Relaxed structures: F-43m InAs(111)A on R-3 Zn2SiO4(21-31)

8 cells of InAs(111)A on 1 of Zn2SiO4(21-31), with [10-1] along [1-10-1]; the film is strained by +1.9% and −3.0% in the plane and +0.5% along its normal. The learned potential PET-MAD placed the film on the substrate, for up to three pairs of terminations. DFT then relaxed up to 6 Å on each side of the interface, with the rest of the substrate held and the rest of the film rigid, and the same atoms of each slab alone.

The interface (56 As, 56 In, 120 O, 30 Si and 60 Zn atoms), relaxed in r2SCAN+rVV10:
322
Lattice="8.6096 0 0 0.6978 14.738 0 0 0 57.6" pbc="T T F"
O 7.141 8.375 6.624
O 7.817 0.298 6.706
O 1.213 3.754 6.907
Zn 0.173 2.161 6.96
O 4.536 7.956 6.991
O 1.685 13.054 7.03
Zn 6.033 0.001 7.135
Zn 7.267 10.04 7.193
O 5.34 13.546 7.17
Zn 2.918 7.164 7.321
O 7.08 3.221 7.439
O 1.406 8.215 7.455
Zn 7.737 5.022 7.637
Si 5.985 7.808 7.61
Zn 2.54 11.674 7.832
Si 0.967 14.278 7.751
O 3.179 5.382 8.047
O 6.326 6.253 8.026
O 6.977 11.639 7.959
O 1.166 0.851 8.116
Si 1.848 4.433 8.236
O 4.32 11.287 8.312
Si 5.53 12.406 8.266
O 5.834 1.226 8.651
O 0.617 5.411 8.727
O 1.19 10.537 8.702
Si 6.517 2.674 8.876
Si 1.399 8.905 8.891
O 6.031 8.813 8.984
Zn 4.874 5.455 9.066
O 8.85 13.689 9.145
Zn 8.43 11.81 9.304
O 2.215 3.345 9.397
O 5.386 3.646 9.531
O 2.852 8.619 9.626
Zn 4.411 9.733 9.555
Zn 0.981 1.905 9.722
O 5.676 13.022 9.779
O 7.785 2.653 9.915
O 8.885 8.294 9.909
Zn 5.361 0.136 10.167
Zn 8.832 6.402 10.318
Zn 3.809 2.963 10.427
Zn 7.222 9.054 10.523
O 4.868 6.451 10.773
O 3.837 1.081 10.903
O 7.708 10.918 10.868
Zn 3.158 7.333 11.039
O 1.235 0.616 11.125
Zn 9.055 14.152 11.066
O 7.311 5.6 11.219
O 1.815 5.985 11.354
O 4.378 10.481 11.436
O 6.723 0.327 11.521
Zn 7.657 3.726 11.538
Zn 5.048 12.319 11.475
Si 2.686 0.438 11.838
Si 6.092 6.483 11.859
O 3.446 3.97 12.043
O 6.654 7.997 12.065
O 3.657 13.584 12.113
O 9.205 12.607 12.3
O 0.8 3.728 12.447
Si 2.067 4.767 12.394
Si 7.938 11.569 12.353
O 6.348 2.752 12.634
O 3.352 8.339 12.682
O 6.559 12.365 12.704
Si 6.622 1.16 12.909
Si 3.913 9.853 12.888
O 2.548 1.247 13.247
Zn 2.351 12.616 13.204
Zn 4.952 3.995 13.272
O 5.649 5.825 13.293
O 8.212 10.373 13.423
O 2.724 10.751 13.565
O 8.049 0.97 13.689
Zn 0.921 2.216 13.684
Zn 6.873 8.998 13.725
O 5.447 0.521 13.838
O 2.291 5.443 13.868
O 5.16 9.877 13.939
Zn 2.771 7.289 14.211
Zn 6.183 13.375 14.314
Zn 1.185 10.063 14.522
Zn 3.899 1.411 14.625
O 2.209 13.561 14.897
O 4.38 3.257 14.968
O 1.223 8.179 14.999
O 7.231 7.731 15.147
Zn 9.105 14.44 15.111
Zn 5.749 6.484 15.152
O 4.644 12.688 15.271
O 7.766 13.065 15.413
O 1.022 2.876 15.543
Zn 1.718 4.705 15.565
O 4.122 7.454 15.589
Zn 5.017 10.822 15.632
Si 8.658 7.54 15.927
Si 3.455 13.586 15.949
O 0.809 11.073 16.132
O 3.319 0.361 16.154
O 0.322 5.948 16.202
Si 4.603 3.934 16.442
O 5.87 4.972 16.389
O 6.773 10.831 16.536
Si 8.039 11.869 16.483
O 3.711 9.855 16.724
O 8.626 0.704 16.772
O 3.224 4.73 16.793
Si 0.578 2.217 16.977
Si 3.984 8.263 16.998
Zn 7.626 4.981 17.293
O 8.52 8.349 17.336
Zn 2.315 11.098 17.361
O 3.011 12.927 17.382
O 4.877 2.738 17.512
O 7.998 3.115 17.654
Zn 3.538 1.363 17.814
O 5.411 8.072 17.778
Zn 6.893 9.319 17.773
O 2.81 7.624 17.927
O 1.824 2.242 18.028
O 8.263 12.546 17.957
Zn 8.743 14.392 18.3
Zn 2.848 5.74 18.403
Zn 6.459 2.428 18.611
Zn 1.262 8.514 18.714
O 7.483 5.926 18.986
O 6.497 0.544 19.088
O 1.742 10.36 19.057
O 3.896 0.096 19.236
Zn 5.77 6.805 19.2
Zn 3.112 13.587 19.241
O 1.309 5.053 19.36
O 4.431 5.43 19.503
O 6.994 9.979 19.633
Zn 1.682 3.187 19.721
Zn 7.691 11.808 19.654
O 1.485 14.556 19.679
Si 8.729 5.95 20.038
Si 6.021 14.643 20.016
O 6.083 3.438 20.221
O 0.681 7.464 20.243
O 6.295 13.051 20.291
Si 1.966 11.036 20.532
O 3.233 12.075 20.479
O 3.438 3.196 20.625
Si 4.704 4.234 20.572
O 0.376 2.219 20.813
O 5.989 7.807 20.861
O 0.587 11.833 20.883
Si 0.636 0.623 21.083
Si 6.538 9.328 21.066
O 5.166 0.7 21.43
Zn 4.987 12.081 21.392
Zn 7.573 3.455 21.452
O 8.284 5.272 21.456
O 2.275 9.855 21.612
O 5.328 10.215 21.716
Zn 3.531 1.659 21.807
O 2.058 0.412 21.86
Zn 0.903 8.527 21.878
O 4.952 4.926 22.041
O 8.755 14.736 22.003
O 7.792 9.382 22.106
Zn 5.34 6.801 22.416
Zn 8.748 12.841 22.458
Zn 6.514 0.853 22.803
Zn 3.856 9.55 22.806
O 6.8 2.747 23.107
O 4.855 13.045 23.091
Zn 8.279 6.082 23.235
Zn 3.101 13.836 23.241
O 1.223 7.219 23.27
O 3.802 7.657 23.299
O 7.273 12.165 23.495
O 1.735 12.502 23.501
O 3.414 2.413 23.625
Zn 4.474 4.125 23.752
O 6.726 6.999 23.774
Zn 7.568 10.263 23.843
O 2.903 5.276 24.084
Si 2.607 6.886 24.083
Si 6.084 13.065 24.165
O 8.404 4.449 24.332
O 3.389 10.606 24.354
O 6.663 14.586 24.377
Si 7.163 3.413 24.559
O 6.015 9.369 24.592
Si 1.982 11.359 24.623
Zn 1.594 4.112 24.698
O 0.769 10.256 24.703
O 2.486 0.137 24.902
Si 2.992 1.68 25.032
O 5.864 4.225 25.09
Si 6.416 7.858 25.148
O 7.56 2.188 25.56
O 2.256 7.27 25.631
O 5.64 12.462 25.614
O 1.809 2.578 25.725
Zn 4.846 10.543 25.683
Zn 6.055 0.991 25.945
Zn 0.943 8.678 25.861
O 4.28 1.763 26.001
O 5.355 7.073 26.056
O 7.748 8.087 26.081
O 2.097 12.145 26.065
Zn 2.669 13.909 26.52
Zn 5.898 5.393 26.794
In 0.157 2.44 27.355
In 1.986 6.187 27.587
In 6.185 13.167 27.643
As 4.549 9.479 27.762
As 8.174 4.897 28.005
In 1.858 11.125 27.978
In 3.869 2.141 28.082
In 7.127 8.874 28.212
As 4.056 4.729 28.304
As 1.705 0.629 28.395
As 6.201 0.878 28.419
As 1.224 8.534 28.483
As 7.985 11.516 28.488
As 4.257 11.74 28.699
In 8.245 4.541 30.738
In 6.3 8.012 30.77
In 3.901 4.577 30.977
In 1.573 0.747 31.076
In 5.926 0.835 31.131
In 1.876 8.218 31.086
In 8.375 11.829 31.067
In 4.292 11.77 31.3
As 1.722 3.271 31.805
As 6.084 3.349 31.828
As 8.388 6.878 31.939
As 4.079 7.02 31.879
As 1.986 10.69 31.939
As 4.448 14.314 31.921
As 8.719 14.278 31.931
As 6.377 10.427 31.993
In 1.774 3.26 34.55
In 6.079 3.26 34.55
In 4.101 6.944 34.55
In 8.405 6.944 34.55
In 2.123 10.629 34.55
In 6.427 10.629 34.55
In 4.449 14.313 34.55
In 8.754 14.313 34.55
As 3.907 2.037 35.448
As 8.211 2.037 35.448
As 1.929 5.722 35.448
As 6.233 5.722 35.448
As 4.255 9.406 35.448
As 8.56 9.406 35.448
As 2.277 13.091 35.448
As 6.582 13.091 35.448
In 3.868 2.032 38.082
In 8.173 2.032 38.082
In 1.89 5.716 38.082
In 6.195 5.716 38.082
In 4.217 9.401 38.082
In 8.522 9.401 38.082
In 2.239 13.085 38.082
In 6.544 13.085 38.082
As 1.696 0.809 38.979
As 6.001 0.809 38.979
As 4.023 4.494 38.979
As 8.328 4.494 38.979
As 2.045 8.178 38.979
As 6.35 8.178 38.979
As 4.372 11.863 38.979
As 8.676 11.863 38.979
In 1.657 0.803 41.613
In 5.962 0.803 41.613
In 3.984 4.488 41.613
In 8.289 4.488 41.613
In 2.006 8.172 41.613
In 6.311 8.172 41.613
In 4.333 11.857 41.613
In 8.638 11.857 41.613
As 1.812 3.265 42.511
As 6.117 3.265 42.511
As 4.139 6.95 42.511
As 8.444 6.95 42.511
As 2.161 10.634 42.511
As 6.466 10.634 42.511
As 4.488 14.319 42.511
As 8.793 14.319 42.511
In 1.774 3.26 45.144
In 6.079 3.26 45.144
In 4.101 6.944 45.144
In 8.405 6.944 45.144
In 2.123 10.629 45.144
In 6.427 10.629 45.144
In 4.449 14.313 45.144
In 8.754 14.313 45.144
As 3.925 2.043 45.707
As 8.578 9.412 45.707
As 8.219 2.037 46.118
As 1.936 5.726 46.112
As 6.237 5.728 46.121
As 4.263 9.406 46.118
As 2.281 13.097 46.121
As 6.59 13.095 46.112
In 4.017 2.056 48.193
In 8.671 9.425 48.193
In 8.283 2.188 48.816
In 6.413 5.649 48.817
In 1.848 5.66 48.811
In 4.327 9.557 48.816
In 2.457 13.018 48.817
In 6.502 13.028 48.811
As 1.934 0.894 49.507
As 4.104 4.395 49.544
As 6.587 8.263 49.507
As 8.758 11.764 49.544
As 6.013 0.876 49.557
As 2.057 8.245 49.557
As 8.425 4.508 50.005
As 4.469 11.877 50.005
In 3.957 2.044 51.049
In 8.61 9.413 51.049

The strained slab of F-43m InAs(111)A alone (56 As and 56 In atoms), relaxed in r2SCAN+rVV10:
112
Lattice="8.6096 0 0 0.6978 14.738 0 0 0 35.84" pbc="T T F"
In 3.391 2.2 6.534
In 8.038 2.212 6.526
In 1.553 5.585 6.53
In 4.082 9.581 6.525
In 8.045 9.57 6.534
In 6.207 12.954 6.53
As 1.404 0.537 6.595
As 5.697 0.879 6.64
As 3.99 4.711 6.576
As 7.681 4.784 6.603
As 6.057 7.906 6.595
As 1.741 8.248 6.64
As 8.644 12.08 6.576
As 3.725 12.153 6.603
In 3.756 4.58 9.25
In 8.41 11.949 9.25
In 1.416 0.871 9.261
In 5.722 0.885 9.326
In 8.028 4.582 9.264
In 6.07 8.24 9.261
In 1.766 8.255 9.326
In 4.072 11.951 9.264
As 1.574 3.354 10.179
As 5.877 3.357 10.204
As 3.911 7.031 10.202
As 8.203 7.035 10.207
As 1.921 10.726 10.204
As 6.228 10.723 10.179
As 4.248 14.404 10.207
As 8.565 14.4 10.203
In 1.61 3.355 12.829
In 5.914 3.355 12.829
In 3.936 7.039 12.829
In 8.241 7.039 12.829
In 1.958 10.724 12.829
In 6.263 10.724 12.829
In 4.285 14.408 12.829
In 8.59 14.408 12.829
As 3.742 2.132 13.726
As 8.047 2.132 13.726
As 1.764 5.817 13.726
As 6.069 5.817 13.726
As 4.091 9.501 13.726
As 8.396 9.501 13.726
As 2.113 13.186 13.726
As 6.418 13.186 13.726
In 3.704 2.127 16.36
In 8.008 2.127 16.36
In 1.726 5.811 16.36
In 6.031 5.811 16.36
In 4.053 9.495 16.36
In 8.357 9.495 16.36
In 2.075 13.18 16.36
In 6.38 13.18 16.36
As 1.532 0.904 17.257
As 5.837 0.904 17.257
As 3.859 4.589 17.257
As 8.163 4.589 17.257
As 1.881 8.273 17.257
As 6.186 8.273 17.257
As 4.207 11.958 17.257
As 8.512 11.958 17.257
In 1.493 0.898 19.891
In 5.798 0.898 19.891
In 3.82 4.583 19.891
In 8.125 4.583 19.891
In 1.842 8.267 19.891
In 6.147 8.267 19.891
In 4.169 11.952 19.891
In 8.474 11.952 19.891
As 1.648 3.36 20.789
As 5.953 3.36 20.789
As 3.975 7.045 20.789
As 8.28 7.045 20.789
As 1.997 10.729 20.789
As 6.302 10.729 20.789
As 4.324 14.414 20.789
As 8.629 14.414 20.789
In 1.61 3.355 23.422
In 5.914 3.355 23.422
In 3.936 7.039 23.422
In 8.241 7.039 23.422
In 1.958 10.724 23.422
In 6.263 10.724 23.422
In 4.285 14.408 23.422
In 8.59 14.408 23.422
As 3.76 2.138 23.985
As 8.414 9.507 23.985
As 8.055 2.132 24.396
As 1.772 5.821 24.391
As 6.072 5.822 24.399
As 4.099 9.501 24.396
As 2.116 13.191 24.399
As 6.426 13.19 24.391
In 3.853 2.151 26.471
In 8.507 9.52 26.471
In 8.119 2.283 27.094
In 6.249 5.744 27.095
In 1.684 5.754 27.089
In 4.163 9.652 27.094
In 2.293 13.113 27.095
In 6.338 13.123 27.089
As 1.769 0.989 27.785
As 5.848 0.971 27.835
As 3.939 4.49 27.822
As 1.893 8.34 27.835
As 6.423 8.358 27.785
As 8.593 11.859 27.822
As 8.26 4.603 28.283
As 4.304 11.972 28.283
In 3.792 2.139 29.328
In 8.446 9.508 29.328

The interface (56 As, 56 In, 120 O, 30 Si and 60 Zn atoms), relaxed in r2SCAN+rVV10:
322
Lattice="8.6096 0 0 0.6978 14.738 0 0 0 57.6" pbc="T T F"
O 7.141 8.375 6.728
O 7.817 0.298 6.811
O 1.213 3.754 7.011
Zn 0.173 2.161 7.064
O 4.536 7.956 7.096
O 1.685 13.054 7.135
Zn 6.033 0.001 7.24
Zn 7.267 10.04 7.298
O 5.34 13.546 7.274
Zn 2.918 7.164 7.425
O 7.08 3.221 7.544
O 1.406 8.215 7.559
Zn 7.737 5.022 7.741
Si 5.985 7.808 7.715
Zn 2.54 11.674 7.936
Si 0.967 14.278 7.855
O 6.326 6.253 8.13
O 6.977 11.639 8.063
O 1.166 0.851 8.22
O 3.179 5.382 8.152
Si 1.848 4.433 8.341
O 4.32 11.287 8.416
Si 5.53 12.406 8.371
O 5.834 1.226 8.756
O 0.617 5.411 8.832
O 1.19 10.537 8.806
Si 6.517 2.674 8.981
Si 1.399 8.905 8.995
O 6.031 8.813 9.089
Zn 4.874 5.455 9.171
O 8.85 13.689 9.249
Zn 8.43 11.81 9.408
O 2.215 3.345 9.502
O 5.386 3.646 9.636
O 2.852 8.619 9.731
Zn 4.411 9.733 9.659
Zn 0.981 1.905 9.826
O 5.676 13.022 9.883
O 7.785 2.653 10.019
O 8.885 8.294 10.013
Zn 5.361 0.136 10.271
Zn 8.832 6.402 10.423
Zn 3.809 2.963 10.532
Zn 7.222 9.054 10.627
O 4.868 6.451 10.877
O 3.837 1.081 11.008
O 7.708 10.918 10.972
Zn 3.158 7.333 11.143
O 1.235 0.616 11.23
Zn 9.055 14.152 11.17
O 7.311 5.6 11.323
O 1.815 5.985 11.459
O 4.378 10.481 11.541
O 6.723 0.327 11.625
Zn 7.657 3.726 11.642
Zn 5.048 12.319 11.579
Si 2.686 0.438 11.942
Si 6.092 6.483 11.964
O 3.446 3.97 12.147
O 6.654 7.997 12.169
O 3.657 13.584 12.217
O 9.205 12.607 12.405
Si 2.067 4.767 12.498
Si 7.938 11.569 12.457
O 0.8 3.728 12.551
O 6.348 2.752 12.739
O 3.352 8.339 12.787
O 6.559 12.365 12.809
Si 6.622 1.16 13.014
Si 3.913 9.853 12.992
Zn 2.351 12.616 13.309
O 2.548 1.247 13.351
Zn 4.952 3.995 13.376
O 5.649 5.825 13.397
O 8.212 10.373 13.527
O 2.724 10.751 13.67
O 8.049 0.97 13.794
Zn 0.921 2.216 13.789
Zn 6.873 8.998 13.83
O 5.447 0.521 13.942
O 2.291 5.443 13.973
O 5.16 9.877 14.043
Zn 2.771 7.289 14.315
Zn 6.183 13.375 14.418
Zn 1.185 10.063 14.627
Zn 3.899 1.411 14.73
O 2.209 13.561 15.002
O 4.38 3.257 15.072
O 1.223 8.179 15.103
Zn 9.105 14.44 15.215
Zn 5.749 6.484 15.256
O 7.231 7.731 15.251
O 4.644 12.688 15.375
O 7.766 13.065 15.518
O 1.022 2.876 15.648
Zn 1.718 4.705 15.669
O 4.122 7.454 15.694
Zn 5.017 10.822 15.736
Si 8.658 7.54 16.031
Si 3.455 13.586 16.053
O 0.809 11.073 16.237
O 3.319 0.361 16.258
O 0.322 5.948 16.306
Si 4.603 3.934 16.547
O 5.87 4.972 16.494
O 6.773 10.831 16.64
Si 8.039 11.869 16.588
O 3.711 9.855 16.828
O 8.626 0.704 16.876
O 3.224 4.73 16.898
Si 0.578 2.217 17.081
Si 3.984 8.263 17.103
Zn 7.626 4.981 17.398
O 8.52 8.349 17.44
Zn 2.315 11.098 17.465
O 3.011 12.927 17.487
O 4.877 2.738 17.617
O 7.998 3.115 17.759
Zn 3.538 1.363 17.919
O 5.411 8.072 17.883
Zn 6.893 9.319 17.878
O 2.81 7.624 18.031
O 1.824 2.242 18.133
O 8.263 12.546 18.062
Zn 8.743 14.392 18.405
Zn 2.848 5.74 18.508
Zn 6.459 2.428 18.716
Zn 1.262 8.514 18.819
O 7.483 5.926 19.091
O 6.497 0.544 19.192
O 1.742 10.36 19.162
O 3.896 0.096 19.341
Zn 5.77 6.805 19.305
Zn 3.112 13.587 19.346
O 1.309 5.053 19.465
O 4.431 5.43 19.607
O 6.994 9.979 19.737
Zn 1.682 3.187 19.826
Zn 7.691 11.808 19.758
O 1.485 14.556 19.783
Si 8.729 5.95 20.142
Si 6.021 14.643 20.121
O 6.083 3.438 20.326
O 0.681 7.464 20.348
O 6.295 13.051 20.395
Si 1.966 11.036 20.636
O 3.233 12.075 20.583
O 3.438 3.196 20.73
Si 4.704 4.234 20.677
O 0.376 2.219 20.917
O 5.989 7.807 20.965
O 0.587 11.833 20.987
Si 0.661 0.632 21.187
Si 6.526 9.327 21.163
O 5.185 0.723 21.518
Zn 4.983 12.069 21.463
Zn 7.555 3.446 21.629
O 8.271 5.291 21.589
O 2.237 9.832 21.688
O 5.316 10.205 21.805
O 2.094 0.436 21.949
Zn 0.828 8.553 21.941
Zn 3.561 1.679 21.973
O 8.104 0.013 22.135
O 5.027 4.885 22.146
O 7.733 9.359 22.254
Zn 5.48 6.747 22.506
Zn 8.887 12.862 22.577
Zn 3.821 9.47 22.773
Zn 6.544 0.913 22.867
O 3.74 7.518 22.953
O 4.818 12.931 23.198
O 6.963 2.721 23.409
O 1.129 7.269 23.395
O 7.308 12.18 23.422
Zn 3.165 13.907 23.364
Zn 8.26 5.952 23.463
O 1.898 12.454 23.544
Zn 4.34 4.07 23.76
O 2.692 5.14 23.847
Si 2.63 6.747 23.819
O 3.731 2.238 23.862
O 6.669 6.931 24.018
Zn 7.588 10.331 23.957
Si 6.131 13.061 24.131
O 6.542 14.622 24.318
O 3.508 10.413 24.406
O 0.872 10.24 24.602
O 8.368 4.453 24.73
Si 2.147 11.294 24.676
Si 7.103 3.427 24.892
O 2.566 0.175 25.024
O 6.342 9.35 25.103
O 5.709 4.259 25.158
Si 3.298 1.602 25.316
Zn 1.079 8.498 25.298
Zn 1.534 4.268 25.433
O 2.706 7.347 25.387
Si 6.744 7.779 25.438
O 5.919 12.377 25.626
Zn 4.878 10.478 25.849
O 8.228 7.668 26.044
Zn 6.26 0.675 26.111
O 7.362 2.383 26.14
O 2.317 2.647 26.133
O 2.322 11.996 26.099
Zn 2.208 13.88 26.291
O 4.516 1.523 26.412
O 5.722 7.13 26.546
Zn 4.917 5.329 26.555
As 2.577 5.963 26.709
As 7.467 13.008 26.699
In 3.464 2.747 28.116
In 3.798 10.473 28.168
In 7.698 3.006 28.345
In 5.829 7.076 28.728
In 1.683 14.257 28.663
In 8.092 10.904 28.814
In 6.105 13.928 28.819
In 1.549 6.755 28.948
As 5.548 4.359 29.05
As 1.366 4.121 29.301
As 8.065 8.217 29.417
As 3.291 0.555 29.513
As 1.832 11.74 29.502
As 7.478 0.69 29.585
As 3.648 8.167 29.623
As 5.765 11.521 29.74
In 1.341 4.286 32.031
In 5.637 4.312 32.012
In 3.333 0.642 32.128
In 7.979 8.029 32.092
In 1.708 11.67 32.111
In 7.632 0.654 32.182
In 3.685 8.028 32.197
In 5.999 11.684 32.275
As 1.187 1.857 33.022
As 5.492 1.857 33.022
As 3.514 5.541 33.022
As 7.819 5.541 33.022
As 1.536 9.225 33.022
As 5.841 9.225 33.022
As 3.863 12.91 33.022
As 8.168 12.91 33.022
In 1.226 1.862 35.656
In 5.531 1.862 35.656
In 3.553 5.547 35.656
In 7.858 5.547 35.656
In 1.575 9.231 35.656
In 5.88 9.231 35.656
In 3.902 12.916 35.656
In 8.206 12.916 35.656
As 3.398 3.085 36.553
As 7.703 3.085 36.553
As 1.42 6.769 36.553
As 5.725 6.769 36.553
As 3.747 10.454 36.553
As 8.052 10.454 36.553
As 1.769 14.138 36.553
As 6.074 14.138 36.553
In 3.436 3.09 39.187
In 7.741 3.09 39.187
In 1.458 6.775 39.187
In 5.763 6.775 39.187
In 3.785 10.459 39.187
In 8.09 10.459 39.187
In 1.807 14.144 39.187
In 6.112 14.144 39.187
As 3.281 0.628 40.084
As 7.586 0.628 40.084
As 1.304 4.313 40.084
As 5.608 4.313 40.084
As 3.63 7.997 40.084
As 7.935 7.997 40.084
As 1.653 11.682 40.084
As 5.957 11.682 40.084
In 3.32 0.634 42.718
In 7.625 0.634 42.718
In 1.342 4.319 42.718
In 5.647 4.319 42.718
In 3.669 8.003 42.718
In 7.974 8.003 42.718
In 1.691 11.688 42.718
In 5.996 11.688 42.718
As 1.187 1.857 43.616
As 5.492 1.857 43.616
As 3.514 5.541 43.616
As 7.819 5.541 43.616
As 1.536 9.225 43.616
As 5.841 9.225 43.616
As 3.863 12.91 43.616
As 8.168 12.91 43.616
In 5.46 1.863 46.247
In 3.461 5.537 46.24
In 1.504 9.232 46.247
In 8.115 12.906 46.24
In 1.127 1.866 46.251
In 7.771 5.526 46.252
In 5.78 9.235 46.251
In 3.815 12.895 46.252
As 7.608 3.076 47.12
As 3.652 10.445 47.12
As 3.308 3.051 47.153
As 1.308 6.772 47.152
As 5.645 6.768 47.152
As 7.961 10.42 47.153
As 1.689 14.137 47.152
As 5.962 14.141 47.152
In 7.584 3.085 49.749
In 3.303 3.526 49.747
In 5.152 6.513 49.727
In 3.628 10.454 49.749
In 7.957 10.895 49.747
In 1.196 13.882 49.727
In 1.676 6.548 49.756
In 6.33 13.918 49.756
As 7.411 0.69 50.926
As 5.508 4.249 50.938
As 1.092 4.275 50.913
As 3.455 8.059 50.926
As 1.552 11.618 50.938
As 5.746 11.644 50.913

The strained slab of F-43m InAs(111)A alone (56 As and 56 In atoms), relaxed in r2SCAN+rVV10:
112
Lattice="8.6096 0 0 0.6978 14.738 0 0 0 38.4" pbc="T T F"
As 3.657 5.382 7.021
As 8.31 12.752 7.02
In 3.579 3.174 8.699
In 1.786 6.516 8.705
In 5.616 6.472 8.691
In 8.233 10.543 8.698
In 1.659 13.841 8.691
In 6.439 13.886 8.704
As 3.386 0.463 9.324
As 8.04 7.833 9.324
In 7.901 2.968 9.738
In 3.945 10.337 9.738
As 7.702 0.453 9.965
As 1.494 4.198 9.978
As 5.691 4.172 9.982
As 3.746 7.822 9.965
As 1.735 11.541 9.982
As 6.148 11.567 9.977
In 3.367 0.477 12.228
In 8.02 7.846 12.228
In 7.683 0.487 12.57
In 1.397 4.161 12.579
In 5.715 4.157 12.582
In 3.727 7.856 12.57
In 1.759 11.526 12.582
In 6.051 11.53 12.578
As 1.239 1.699 13.387
As 5.544 1.699 13.387
As 3.566 5.383 13.387
As 7.87 5.383 13.387
As 1.588 9.068 13.387
As 5.893 9.068 13.387
As 3.915 12.752 13.387
As 8.22 12.752 13.387
In 1.277 1.705 16.02
In 5.582 1.705 16.02
In 3.604 5.389 16.02
In 7.909 5.389 16.02
In 1.626 9.073 16.02
In 5.931 9.073 16.02
In 3.953 12.758 16.02
In 8.258 12.758 16.02
As 3.449 2.927 16.918
As 7.754 2.927 16.918
As 1.472 6.611 16.918
As 5.776 6.611 16.918
As 3.798 10.296 16.918
As 8.103 10.296 16.918
As 1.82 13.98 16.918
As 6.125 13.98 16.918
In 3.488 2.933 19.552
In 7.793 2.933 19.552
In 1.51 6.617 19.552
In 5.815 6.617 19.552
In 3.837 10.302 19.552
In 8.142 10.302 19.552
In 1.859 13.986 19.552
In 6.164 13.986 19.552
As 3.333 0.471 20.449
As 7.638 0.471 20.449
As 1.355 4.155 20.449
As 5.66 4.155 20.449
As 3.682 7.84 20.449
As 7.987 7.84 20.449
As 1.704 11.524 20.449
As 6.009 11.524 20.449
In 3.372 0.476 23.083
In 7.676 0.476 23.083
In 1.394 4.161 23.083
In 5.698 4.161 23.083
In 3.721 7.845 23.083
In 8.025 7.845 23.083
In 1.743 11.53 23.083
In 6.048 11.53 23.083
As 1.239 1.699 23.98
As 5.544 1.699 23.98
As 3.566 5.383 23.98
As 7.87 5.383 23.98
As 1.588 9.068 23.98
As 5.893 9.068 23.98
As 3.915 12.752 23.98
As 8.22 12.752 23.98
In 1.178 1.708 26.616
In 5.512 1.706 26.612
In 3.513 5.379 26.605
In 7.823 5.368 26.616
In 1.556 9.075 26.612
In 5.832 9.078 26.616
In 3.867 12.737 26.616
In 8.167 12.748 26.605
As 3.359 2.893 27.518
As 7.66 2.918 27.485
As 1.36 6.614 27.516
As 5.696 6.611 27.517
As 3.704 10.287 27.485
As 8.013 10.262 27.518
As 1.741 13.98 27.517
As 6.014 13.983 27.516
In 7.635 2.927 30.113
In 3.355 3.369 30.111
In 1.728 6.391 30.12
In 5.204 6.355 30.091
In 3.679 10.296 30.113
In 8.009 10.738 30.111
In 1.248 13.724 30.091
In 6.381 13.76 30.12
As 7.463 0.532 31.291
As 1.143 4.117 31.278
As 5.559 4.091 31.302
As 3.507 7.901 31.291
As 1.604 11.46 31.302
As 5.797 11.486 31.278
